Relaxed crystal structures

CaCuN (P42/mmc), relaxed in r2SCANh:
{"group": "P4_2/mmc", "cell": {"a": 3.671, "c": 6.74}, "sites": [["Ca", "2e", 0, 0, 0.25], ["Cu", "2b", 0.5, 0.5, 0], ["N", "2c", 0, 0.5, 0]]}

LiSrN (P42/mmc), relaxed in r2SCANh:
{"group": "P4_2/mmc", "cell": {"a": 3.904, "c": 7.047}, "sites": [["Sr", "2e", 0, 0, 0.25], ["Li", "2b", 0.5, 0.5, 0], ["N", "2c", 0, 0.5, 0]]}

LiZnN (F-43m), relaxed in r2SCANh:
{"group": "F-43m", "cell": {"a": 4.852}, "sites": [["Zn", "4a", 0, 0, 0], ["Li", "4b", 0.5, 0.5, 0.5], ["N", "4c", 0.25, 0.25, 0.25]]}

LiMgN (Pnma), relaxed in r2SCANh:
{"group": "Pnma", "cell": {"a": 7.111, "b": 3.474, "c": 4.971}, "sites": [["Li", "4c", 0.4029, 0.25, 0.527], ["Mg", "4c", 0.3564, 0.25, 0.0197], ["N", "4c", 0.1205, 0.25, 0.2693]]}

NaSnN (P63mc), relaxed in r2SCANh:
{"group": "P6_3mc", "cell": {"a": 3.32, "c": 10.87}, "sites": [["Na", "2b", "1/3", "2/3", 0.5], ["Sn", "2a", 0, 0, 0.2431], ["N", "2b", "1/3", "2/3", 0.146]]}

KSnN (P63mc), relaxed in r2SCANh:
{"group": "P6_3mc", "cell": {"a": 3.404, "c": 12.137}, "sites": [["K", "2b", "1/3", "2/3", 0.5], ["Sn", "2a", 0, 0, 0.2431], ["N", "2b", "1/3", "2/3", 0.1585]]}

LiSrN (Pnma), relaxed in r2SCANh:
{"group": "Pnma", "cell": {"a": 9.098, "b": 3.756, "c": 5.774}, "sites": [["Li", "4c", 0.4635, 0.25, 0.5761], ["Sr", "4c", 0.3414, 0.25, 0.0214], ["N", "4c", 0.0845, 0.25, 0.2273]]}
